Relaxed structures from a DFT study of B at the coincidence interface of Ir(111) with Ta-terminated WC-type TaN(0001)

They can include metastable forms and reference structures, such as a clean host or a free molecule. Learned potentials proposed many of the starting structures, and made any amorphous part.

A slab (BIr96N39Ta52, net moment 0.8 μB), relaxed in r2SCAN with the first 42 atoms held:
188
Lattice="10.8748 0 0 -5.4374 9.4178 0 0 0 34.94" pbc="T T F"
N 0.794 2.904 13.614
N 3.691 3.576 13.62
N -1.304 5.081 13.62
N 1.628 5.771 13.597
N 4.528 6.481 13.614
N -0.437 7.926 13.614
N 2.497 8.654 13.62
N 2.89 0.687 13.651
N 5.841 1.395 13.658
N 8.748 2.189 13.658
N 6.608 4.309 13.658
N -3.405 7.219 13.651
N 5.399 9.405 13.651
Ta 4.644 0.145 15.103
Ta 7.623 0.894 15.105
Ta -0.446 1.777 15.103
Ta 2.394 2.377 15.102
Ta 5.282 3.017 15.105
Ta 8.292 3.983 15.105
Ta 0.354 4.648 15.075
Ta 3.237 5.228 15.075
Ta 6.123 5.971 15.103
Ta -1.693 6.804 15.102
Ta 1.293 7.435 15.075
Ta 4.184 8.131 15.102
Ta -3.809 8.91 15.086
Ir 1.628 5.771 17.238
Ir 1.616 1.017 17.322
Ir 0.355 3.316 17.318
Ir 3.124 3.526 17.295
Ir -1.064 5.597 17.295
Ir 4.391 5.895 17.318
Ir 0.139 8.101 17.318
Ir 5.751 8.137 17.322
Ir -2.483 8.158 17.322
Ir 2.824 8.189 17.295
Ir 9.727 0.962 17.374
Ir 4.289 1.16 17.374
Ir 7.18 5.771 17.374
Ir 6.96 1.103 17.509
Ir 8.442 3.304 17.509
Ir 5.795 3.487 17.509
B 7.066 2.631 5.247
Ta 4.51 0.17 6.502
Ta 7.498 0.892 6.492
Ta -0.399 1.648 6.502
Ta 2.462 2.383 6.511
Ta 5.343 3.127 6.492
Ta 8.356 3.875 6.492
Ta 0.375 4.566 6.5
Ta 3.299 5.287 6.5
Ta 6.211 6.075 6.502
Ta -1.723 6.743 6.511
Ta 1.211 7.458 6.5
Ta 4.146 8.187 6.511
Ta -3.809 8.91 6.52
N 5.807 1.417 7.945
N 8.746 2.148 7.945
N 6.643 4.328 7.945
N 2.883 0.689 7.973
N 0.801 2.866 7.966
N 3.689 3.605 7.967
N -1.278 5.069 7.967
N 1.628 5.771 7.961
N 4.557 6.506 7.966
N -3.4 7.224 7.974
N -0.474 7.939 7.966
N 2.473 8.638 7.967
N 5.401 9.399 7.973
Ta 4.56 0.216 9.36
Ta 7.485 0.945 9.353
Ta -0.465 1.669 9.36
Ta 2.467 2.386 9.364
Ta 5.396 3.111 9.353
Ta 8.316 3.838 9.353
Ta 0.373 4.563 9.354
Ta 3.301 5.287 9.354
Ta 6.227 6.009 9.36
Ta -1.722 6.736 9.363
Ta 1.21 7.461 9.354
Ta 4.14 8.189 9.363
Ta -3.809 8.91 9.373
N 2.887 0.696 10.801
N 5.817 1.423 10.792
N 8.736 2.154 10.792
N 0.792 2.872 10.789
N 3.723 3.59 10.788
N 6.643 4.317 10.792
N -1.308 5.047 10.788
N 1.628 5.771 10.775
N 4.556 6.496 10.789
N -3.396 7.217 10.802
N -0.464 7.944 10.789
N 2.469 8.675 10.788
N 5.393 9.398 10.801
Ta 4.566 0.209 12.232
Ta 7.494 0.945 12.233
Ta -0.462 1.678 12.232
Ta 2.466 2.384 12.228
Ta 5.391 3.104 12.233
Ta 8.312 3.845 12.233
Ta 0.37 4.569 12.213
Ta 3.298 5.282 12.213
Ta 6.218 6.007 12.232
Ta -1.724 6.738 12.228
Ta 1.217 7.461 12.213
Ta 4.142 8.19 12.228
Ta -3.809 8.91 12.237
Ir 0.255 0.256 19.609
Ir 2.976 0.298 19.609
Ir 8.368 0.262 19.648
Ir 1.656 2.65 19.62
Ir 4.361 2.688 19.647
Ir -2.41 4.944 19.648
Ir 0.294 4.964 19.614
Ir 2.991 5.019 19.614
Ir -3.785 7.34 19.609
Ir -1.088 7.306 19.62
Ir 1.596 7.328 19.614
Ir 4.316 7.355 19.62
Ir 5.65 0.263 19.651
Ir -1.05 2.59 19.651
Ir 7.065 2.631 19.713
Ir 5.72 5.042 19.651
Ir 0.287 1.832 21.84
Ir 2.993 1.85 21.843
Ir -1.07 4.181 21.846
Ir 1.643 4.199 21.836
Ir 4.354 4.227 21.846
Ir -2.449 6.549 21.843
Ir 0.26 6.543 21.836
Ir 2.981 6.569 21.836
Ir 5.709 6.578 21.84
Ir -3.809 8.909 21.832
Ir -1.112 8.9 21.84
Ir 1.601 8.902 21.846
Ir 4.341 8.912 21.843
Ir 5.695 1.847 21.861
Ir 8.431 1.835 21.861
Ir 7.073 4.211 21.861
Ir 1.63 1.06 24.076
Ir 4.343 1.055 24.072
Ir 7.064 1.057 24.069
Ir 9.791 1.061 24.072
Ir 0.274 3.415 24.068
Ir 2.989 3.415 24.066
Ir 5.704 3.419 24.069
Ir 8.429 3.415 24.069
Ir -1.091 5.768 24.067
Ir 1.627 5.77 24.058
Ir 4.344 5.775 24.068
Ir 7.062 5.775 24.072
Ir -2.452 8.123 24.076
Ir 0.266 8.12 24.068
Ir 2.986 8.126 24.067
Ir 5.706 8.127 24.076
Ir 0.271 0.277 26.282
Ir 2.988 0.274 26.282
Ir 5.706 0.274 26.279
Ir 8.426 0.276 26.277
Ir -1.088 2.631 26.279
Ir 1.631 2.631 26.28
Ir 4.347 2.63 26.277
Ir 7.066 2.631 26.277
Ir -2.45 4.986 26.277
Ir 0.271 4.984 26.277
Ir 2.987 4.987 26.276
Ir 5.705 4.987 26.279
Ir -3.81 7.34 26.282
Ir -1.091 7.337 26.28
Ir 1.627 7.338 26.277
Ir 4.345 7.342 26.279
Ir 5.706 1.845 28.449
Ir 8.426 1.846 28.449
Ir -1.09 4.199 28.449
Ir 1.631 4.2 28.449
Ir 4.349 4.201 28.449
Ir 7.066 4.201 28.449
Ir 0.268 6.553 28.448
Ir 2.987 6.556 28.448
Ir 1.627 8.91 28.448
Ir 0.271 1.847 28.451
Ir 2.99 1.844 28.453
Ir -2.452 6.553 28.452
Ir 5.705 6.555 28.451
Ir -3.809 8.909 28.454
Ir -1.09 8.907 28.451
Ir 4.347 8.912 28.453

A slab (BIr96N39Ta52, net moment 3.9 μB), relaxed in r2SCAN with the first 42 atoms held:
188
Lattice="10.8748 0 0 -5.4374 9.4178 0 0 0 34.94" pbc="T T F"
N 0.794 2.904 13.614
N 3.691 3.576 13.62
N -1.304 5.081 13.62
N 1.628 5.771 13.597
N 4.528 6.481 13.614
N -0.437 7.926 13.614
N 2.497 8.654 13.62
N 2.89 0.687 13.651
N 5.841 1.395 13.658
N 8.748 2.189 13.658
N 6.608 4.309 13.658
N -3.405 7.219 13.651
N 5.399 9.405 13.651
Ta 4.644 0.145 15.103
Ta 7.623 0.894 15.105
Ta -0.446 1.777 15.103
Ta 2.394 2.377 15.102
Ta 5.282 3.017 15.105
Ta 8.292 3.983 15.105
Ta 0.354 4.648 15.075
Ta 3.237 5.228 15.075
Ta 6.123 5.971 15.103
Ta -1.693 6.804 15.102
Ta 1.293 7.435 15.075
Ta 4.184 8.131 15.102
Ta -3.809 8.91 15.086
Ir 1.628 5.771 17.238
Ir 1.616 1.017 17.322
Ir 0.355 3.316 17.318
Ir 3.124 3.526 17.295
Ir -1.064 5.597 17.295
Ir 4.391 5.895 17.318
Ir 0.139 8.101 17.318
Ir 5.751 8.137 17.322
Ir -2.483 8.158 17.322
Ir 2.824 8.189 17.295
Ir 9.727 0.962 17.374
Ir 4.289 1.16 17.374
Ir 7.18 5.771 17.374
Ir 6.96 1.103 17.509
Ir 8.442 3.304 17.509
Ir 5.795 3.487 17.509
Ta 4.556 0.216 6.505
Ta 7.484 0.942 6.506
Ta -0.464 1.665 6.505
Ta 2.465 2.388 6.504
Ta 5.393 3.113 6.506
Ta 8.319 3.838 6.506
Ta 0.372 4.562 6.5
Ta 3.302 5.287 6.5
Ta 6.229 6.012 6.505
Ta -1.72 6.736 6.504
Ta 1.209 7.462 6.5
Ta 4.138 8.186 6.504
Ta -3.81 8.909 6.507
N 2.883 0.697 7.97
N 5.811 1.423 7.97
N 8.739 2.149 7.97
N 0.792 2.872 7.966
N 3.72 3.595 7.966
N 6.646 4.321 7.97
N -1.302 5.046 7.966
N 1.628 5.77 7.961
N 4.557 6.495 7.966
N -3.393 7.22 7.97
N -0.464 7.944 7.966
N 2.466 8.67 7.966
N 5.394 9.394 7.97
Ta 4.557 0.215 9.36
Ta 7.486 0.942 9.361
Ta -0.463 1.667 9.36
Ta 2.465 2.388 9.357
Ta 5.393 3.112 9.361
Ta 8.318 3.84 9.361
Ta 0.372 4.564 9.351
Ta 3.301 5.286 9.351
Ta 6.227 6.012 9.36
Ta -1.72 6.737 9.357
Ta 1.211 7.462 9.351
Ta 4.139 8.187 9.357
Ta -3.809 8.91 9.362
N 2.886 0.696 10.799
N 5.815 1.421 10.8
N 8.738 2.153 10.799
N 0.792 2.873 10.789
N 3.721 3.59 10.789
N 6.643 4.319 10.799
N -1.307 5.048 10.789
N 1.628 5.771 10.778
N 4.555 6.495 10.789
N -3.395 7.218 10.799
N -0.463 7.943 10.789
N 2.47 8.673 10.789
N 5.394 9.397 10.799
Ta 4.565 0.209 12.232
Ta 7.494 0.944 12.236
Ta -0.461 1.677 12.231
Ta 2.466 2.384 12.226
Ta 5.391 3.104 12.236
Ta 8.312 3.846 12.236
Ta 0.37 4.569 12.212
Ta 3.297 5.282 12.212
Ta 6.218 6.008 12.232
Ta -1.723 6.738 12.226
Ta 1.217 7.46 12.212
Ta 4.142 8.189 12.226
Ta -3.809 8.91 12.234
Ir 0.257 0.258 19.609
Ir 2.978 0.299 19.609
Ir 1.657 2.653 19.617
Ir 4.363 2.69 19.647
Ir -2.409 4.946 19.647
Ir 0.296 4.966 19.612
Ir 2.993 5.022 19.612
Ir -3.784 7.341 19.607
Ir -1.087 7.308 19.619
Ir 1.597 7.331 19.615
Ir 4.318 7.357 19.618
Ir 5.652 0.265 19.654
Ir 8.369 0.264 19.651
Ir -1.049 2.592 19.652
Ir 7.067 2.632 19.715
Ir 5.723 5.043 19.65
Ir 0.291 1.835 21.838
Ir 2.994 1.853 21.841
Ir -1.067 4.185 21.845
Ir 1.646 4.202 21.834
Ir 4.355 4.232 21.845
Ir 0.262 6.544 21.835
Ir -2.447 6.552 21.842
Ir 2.984 6.57 21.835
Ir 5.712 6.581 21.84
Ir -3.807 8.911 21.831
Ir -1.112 8.901 21.839
Ir 1.604 8.901 21.848
Ir 4.347 8.913 21.841
Ir 8.436 1.839 21.863
Ir 5.694 1.852 21.863
Ir 7.075 4.218 21.86
Ir 1.633 1.063 24.073
Ir 4.349 1.062 24.067
Ir 7.067 1.061 24.079
Ir 9.79 1.067 24.067
Ir 0.275 3.417 24.067
Ir 2.992 3.418 24.067
Ir 5.705 3.418 24.064
Ir 8.433 3.414 24.064
Ir -1.089 5.771 24.063
Ir 1.63 5.774 24.057
Ir 4.346 5.778 24.066
Ir 7.065 5.774 24.072
Ir -2.446 8.129 24.076
Ir 0.273 8.125 24.063
Ir 2.984 8.131 24.061
Ir 5.705 8.132 24.076
Ir 0.277 0.267 26.283
Ir 2.987 0.264 26.284
Ir 5.702 0.275 26.275
Ir 8.434 0.276 26.273
Ir -1.082 2.636 26.278
Ir 1.634 2.631 26.272
Ir 4.346 2.635 26.276
Ir 7.067 2.641 26.272
Ir -2.457 4.999 26.277
Ir 0.271 4.99 26.269
Ir 2.993 4.992 26.27
Ir 5.718 5.001 26.28
Ir -3.807 7.345 26.277
Ir -1.102 7.345 26.28
Ir 1.63 7.339 26.276
Ir 4.361 7.349 26.28
Ir 5.709 1.849 28.445
Ir 8.427 1.851 28.444
Ir -1.078 4.195 28.448
Ir 1.635 4.204 28.442
Ir 4.346 4.196 28.449
Ir 7.069 4.16 28.441
Ir 0.282 6.553 28.448
Ir 2.98 6.561 28.449
Ir -1.048 8.932 28.444
Ir 1.63 8.915 28.444
Ir 4.31 8.94 28.445
Ir 0.268 1.862 28.452
Ir 2.997 1.86 28.453
Ir -2.369 6.511 28.517
Ir 5.63 6.515 28.514
Ir -3.806 9.006 28.518
B -3.807 7.344 29.638

A slab (BIr96N39Ta52, net moment 1.2 μB), relaxed in r2SCAN with the first 42 atoms held:
188
Lattice="10.8748 0 0 -5.4374 9.4178 0 0 0 34.94" pbc="T T F"
N 0.794 2.904 13.614
N 3.691 3.576 13.62
N -1.304 5.081 13.62
N 1.628 5.771 13.597
N 4.528 6.481 13.614
N -0.437 7.926 13.614
N 2.497 8.654 13.62
N 2.89 0.687 13.651
N 5.841 1.395 13.658
N 8.748 2.189 13.658
N 6.608 4.309 13.658
N -3.405 7.219 13.651
N 5.399 9.405 13.651
Ta 4.644 0.145 15.103
Ta 7.623 0.894 15.105
Ta -0.446 1.777 15.103
Ta 2.394 2.377 15.102
Ta 5.282 3.017 15.105
Ta 8.292 3.983 15.105
Ta 0.354 4.648 15.075
Ta 3.237 5.228 15.075
Ta 6.123 5.971 15.103
Ta -1.693 6.804 15.102
Ta 1.293 7.435 15.075
Ta 4.184 8.131 15.102
Ta -3.809 8.91 15.086
Ir 1.628 5.771 17.238
Ir 1.616 1.017 17.322
Ir 0.355 3.316 17.318
Ir 3.124 3.526 17.295
Ir -1.064 5.597 17.295
Ir 4.391 5.895 17.318
Ir 0.139 8.101 17.318
Ir 5.751 8.137 17.322
Ir -2.483 8.158 17.322
Ir 2.824 8.189 17.295
Ir 9.727 0.962 17.374
Ir 4.289 1.16 17.374
Ir 7.18 5.771 17.374
Ir 6.96 1.103 17.509
Ir 8.442 3.304 17.509
Ir 5.795 3.487 17.509
B 5.81 1.422 5.17
Ta 4.53 0.188 6.46
Ta 7.521 0.934 6.46
Ta -0.426 1.67 6.51
Ta 2.492 2.38 6.511
Ta 5.382 3.149 6.46
Ta 8.299 3.82 6.514
Ta 0.373 4.562 6.502
Ta 3.278 5.317 6.505
Ta 6.231 6.029 6.512
Ta -1.734 6.7 6.508
Ta 1.204 7.489 6.507
Ta 4.153 8.176 6.51
Ta -3.826 8.903 6.513
N 2.864 0.705 7.977
N 5.812 1.423 7.975
N 8.759 2.167 7.975
N 0.797 2.871 7.962
N 3.694 3.603 7.971
N 6.662 4.334 7.978
N -1.306 5.042 7.962
N 1.626 5.775 7.957
N 4.552 6.503 7.972
N -3.398 7.212 7.975
N -0.459 7.917 7.971
N 2.469 8.649 7.973
N 5.403 9.393 7.976
Ta 4.558 0.215 9.347
Ta 7.485 0.943 9.348
Ta 5.392 3.111 9.348
Ta -0.461 1.668 9.363
Ta 2.466 2.39 9.359
Ta 8.32 3.838 9.363
Ta 0.372 4.564 9.352
Ta 3.3 5.287 9.354
Ta 6.226 6.01 9.366
Ta -1.72 6.735 9.36
Ta 1.209 7.461 9.353
Ta 4.138 8.189 9.363
Ta -3.807 8.909 9.368
N 2.889 0.695 10.799
N 5.815 1.421 10.79
N 8.738 2.151 10.799
N 0.794 2.873 10.79
N 3.723 3.59 10.789
N 6.641 4.317 10.8
N -1.307 5.046 10.791
N 1.627 5.772 10.779
N 4.555 6.496 10.794
N -3.395 7.218 10.803
N -0.465 7.945 10.789
N 2.469 8.676 10.79
N 5.394 9.397 10.803
Ta 4.566 0.209 12.227
Ta 7.494 0.944 12.232
Ta -0.461 1.677 12.232
Ta 2.467 2.384 12.227
Ta 5.391 3.103 12.232
Ta 8.312 3.845 12.236
Ta 0.37 4.569 12.213
Ta 3.298 5.282 12.213
Ta 6.218 6.007 12.233
Ta -1.724 6.738 12.227
Ta 1.216 7.462 12.213
Ta 4.142 8.19 12.228
Ta -3.809 8.91 12.236
Ir 0.257 0.258 19.609
Ir 2.978 0.3 19.609
Ir 8.37 0.263 19.647
Ir 1.658 2.652 19.619
Ir 4.363 2.689 19.647
Ir -2.407 4.946 19.647
Ir 0.297 4.966 19.613
Ir 2.993 5.021 19.614
Ir -3.783 7.341 19.609
Ir -1.086 7.308 19.619
Ir 1.598 7.33 19.614
Ir 4.318 7.357 19.619
Ir 5.651 0.264 19.651
Ir -1.048 2.591 19.65
Ir 7.067 2.632 19.712
Ir 5.723 5.043 19.65
Ir 0.291 1.835 21.839
Ir 2.997 1.852 21.842
Ir -1.067 4.183 21.845
Ir 1.647 4.201 21.836
Ir 4.357 4.229 21.845
Ir 0.263 6.545 21.835
Ir -2.445 6.551 21.842
Ir 2.985 6.571 21.836
Ir 5.712 6.58 21.839
Ir -3.806 8.911 21.831
Ir -1.109 8.902 21.84
Ir 1.605 8.904 21.846
Ir 4.344 8.914 21.842
Ir 5.698 1.849 21.861
Ir 8.434 1.837 21.86
Ir 7.076 4.213 21.86
Ir 1.634 1.063 24.075
Ir 4.347 1.058 24.071
Ir 7.068 1.06 24.068
Ir 9.795 1.063 24.071
Ir 0.278 3.418 24.067
Ir 2.993 3.418 24.066
Ir 5.707 3.421 24.069
Ir 8.433 3.418 24.068
Ir -1.088 5.771 24.066
Ir 1.631 5.772 24.057
Ir 4.348 5.778 24.067
Ir 7.066 5.778 24.071
Ir -2.448 8.126 24.075
Ir 0.269 8.123 24.067
Ir 2.99 8.129 24.066
Ir 5.71 8.13 24.075
Ir 0.275 0.28 26.281
Ir 2.992 0.277 26.281
Ir 5.71 0.277 26.278
Ir 8.43 0.279 26.276
Ir -1.084 2.634 26.278
Ir 1.636 2.634 26.278
Ir 4.351 2.633 26.276
Ir 7.07 2.634 26.276
Ir -2.446 4.989 26.276
Ir 0.275 4.987 26.276
Ir 2.992 4.99 26.275
Ir 5.709 4.99 26.278
Ir -3.806 7.343 26.281
Ir -1.087 7.339 26.279
Ir 1.631 7.341 26.276
Ir 4.349 7.345 26.279
Ir 5.711 1.848 28.448
Ir 8.431 1.849 28.448
Ir -1.085 4.202 28.448
Ir 1.636 4.203 28.448
Ir 4.354 4.204 28.448
Ir 7.071 4.204 28.448
Ir 0.273 6.556 28.447
Ir 2.992 6.56 28.447
Ir 1.632 8.913 28.447
Ir 2.995 1.848 28.452
Ir 0.276 1.85 28.45
Ir -2.447 6.557 28.451
Ir 5.71 6.558 28.451
Ir -3.804 8.912 28.453
Ir -1.085 8.911 28.45
Ir 4.352 8.915 28.452

A slab (Ir96N39Ta52, net moment 3.9 μB), relaxed in r2SCAN with the first 42 atoms held:
187
Lattice="10.8748 0 0 -5.4374 9.4178 0 0 0 34.94" pbc="T T F"
N 0.794 2.904 13.614
N 3.691 3.576 13.62
N -1.304 5.081 13.62
N 1.628 5.771 13.597
N 4.528 6.481 13.614
N -0.437 7.926 13.614
N 2.497 8.654 13.62
N 2.89 0.687 13.651
N 5.841 1.395 13.658
N 8.748 2.189 13.658
N 6.608 4.309 13.658
N -3.405 7.219 13.651
N 5.399 9.405 13.651
Ta 4.644 0.145 15.103
Ta 7.623 0.894 15.105
Ta -0.446 1.777 15.103
Ta 2.394 2.377 15.102
Ta 5.282 3.017 15.105
Ta 8.292 3.983 15.105
Ta 0.354 4.648 15.075
Ta 3.237 5.228 15.075
Ta 6.123 5.971 15.103
Ta -1.693 6.804 15.102
Ta 1.293 7.435 15.075
Ta 4.184 8.131 15.102
Ta -3.809 8.91 15.086
Ir 1.628 5.771 17.238
Ir 1.616 1.017 17.322
Ir 0.355 3.316 17.318
Ir 3.124 3.526 17.295
Ir -1.064 5.597 17.295
Ir 4.391 5.895 17.318
Ir 0.139 8.101 17.318
Ir 5.751 8.137 17.322
Ir -2.483 8.158 17.322
Ir 2.824 8.189 17.295
Ir 9.727 0.962 17.374
Ir 4.289 1.16 17.374
Ir 7.18 5.771 17.374
Ir 6.96 1.103 17.509
Ir 8.442 3.304 17.509
Ir 5.795 3.487 17.509
Ta 4.556 0.216 6.505
Ta 7.484 0.942 6.506
Ta -0.464 1.665 6.505
Ta 2.465 2.388 6.504
Ta 5.393 3.113 6.506
Ta 8.319 3.838 6.506
Ta 0.372 4.562 6.5
Ta 3.302 5.287 6.5
Ta 6.229 6.012 6.506
Ta -1.72 6.736 6.504
Ta 1.209 7.462 6.5
Ta 4.138 8.186 6.504
Ta -3.81 8.909 6.507
N 2.883 0.697 7.97
N 5.812 1.423 7.97
N 8.739 2.149 7.97
N 0.792 2.872 7.966
N 3.72 3.595 7.966
N 6.646 4.321 7.97
N -1.302 5.046 7.966
N 1.628 5.77 7.961
N 4.557 6.495 7.966
N -3.393 7.22 7.97
N -0.464 7.944 7.966
N 2.466 8.67 7.966
N 5.394 9.394 7.97
Ta 4.557 0.215 9.36
Ta 7.486 0.942 9.361
Ta -0.463 1.667 9.36
Ta 2.465 2.388 9.357
Ta 5.393 3.112 9.361
Ta 8.318 3.84 9.361
Ta 0.372 4.564 9.35
Ta 3.301 5.286 9.35
Ta 6.227 6.012 9.36
Ta -1.72 6.737 9.357
Ta 1.211 7.462 9.35
Ta 4.139 8.187 9.357
Ta -3.809 8.91 9.361
N 2.886 0.696 10.799
N 5.815 1.421 10.799
N 8.738 2.153 10.799
N 0.792 2.873 10.789
N 3.721 3.59 10.789
N 6.643 4.319 10.799
N -1.307 5.048 10.789
N 1.628 5.771 10.777
N 4.555 6.495 10.789
N -3.395 7.218 10.799
N -0.463 7.943 10.789
N 2.47 8.673 10.789
N 5.394 9.397 10.798
Ta 4.565 0.209 12.232
Ta 7.494 0.944 12.236
Ta -0.461 1.677 12.231
Ta 2.466 2.384 12.226
Ta 5.391 3.104 12.236
Ta 8.312 3.846 12.236
Ta 0.37 4.569 12.212
Ta 3.297 5.282 12.212
Ta 6.218 6.008 12.232
Ta -1.724 6.738 12.226
Ta 1.217 7.461 12.212
Ta 4.142 8.189 12.226
Ta -3.809 8.91 12.234
Ir 0.256 0.256 19.609
Ir 2.976 0.298 19.609
Ir 8.369 0.261 19.647
Ir 1.656 2.65 19.619
Ir 4.362 2.688 19.647
Ir -2.409 4.944 19.648
Ir 0.295 4.964 19.613
Ir 2.992 5.019 19.614
Ir -3.785 7.339 19.609
Ir -1.088 7.306 19.619
Ir 1.596 7.328 19.614
Ir 4.316 7.355 19.619
Ir 5.65 0.263 19.651
Ir -1.049 2.589 19.651
Ir 7.066 2.63 19.712
Ir 5.721 5.042 19.651
Ir 0.288 1.832 21.839
Ir 2.994 1.849 21.842
Ir -1.069 4.181 21.845
Ir 1.644 4.198 21.836
Ir 4.355 4.227 21.845
Ir -2.448 6.548 21.842
Ir 0.261 6.542 21.835
Ir 2.982 6.568 21.835
Ir 5.71 6.577 21.839
Ir -3.809 8.909 21.831
Ir -1.111 8.899 21.839
Ir 1.602 8.901 21.845
Ir 4.342 8.911 21.842
Ir 5.695 1.847 21.86
Ir 8.431 1.834 21.86
Ir 7.074 4.21 21.86
Ir 1.631 1.059 24.075
Ir 4.344 1.054 24.071
Ir 7.065 1.056 24.068
Ir 9.792 1.06 24.071
Ir 0.275 3.414 24.067
Ir 2.99 3.415 24.065
Ir 5.704 3.418 24.069
Ir 8.43 3.415 24.068
Ir -1.091 5.767 24.066
Ir 1.628 5.769 24.056
Ir 4.345 5.774 24.067
Ir 7.063 5.774 24.071
Ir -2.451 8.123 24.076
Ir 0.266 8.119 24.067
Ir 2.987 8.125 24.066
Ir 5.707 8.126 24.075
Ir 0.272 0.276 26.282
Ir 2.988 0.273 26.281
Ir 5.706 0.273 26.277
Ir 8.427 0.275 26.276
Ir -1.087 2.63 26.278
Ir 1.632 2.63 26.278
Ir 4.347 2.629 26.276
Ir 7.066 2.63 26.275
Ir -2.45 4.985 26.276
Ir 0.272 4.983 26.276
Ir 2.988 4.986 26.275
Ir 5.706 4.986 26.278
Ir -3.81 7.339 26.282
Ir -1.091 7.336 26.279
Ir 1.628 7.337 26.276
Ir 4.346 7.341 26.279
Ir 5.708 1.844 28.448
Ir 8.427 1.845 28.448
Ir -1.089 4.198 28.448
Ir 1.632 4.199 28.448
Ir 4.35 4.2 28.448
Ir 7.067 4.2 28.448
Ir 0.269 6.552 28.447
Ir 2.989 6.556 28.447
Ir 1.628 8.909 28.447
Ir 0.272 1.846 28.45
Ir 2.991 1.843 28.452
Ir -2.45 6.552 28.452
Ir 5.705 6.554 28.451
Ir -3.808 8.909 28.454
Ir -1.089 8.906 28.45
Ir 4.348 8.911 28.452
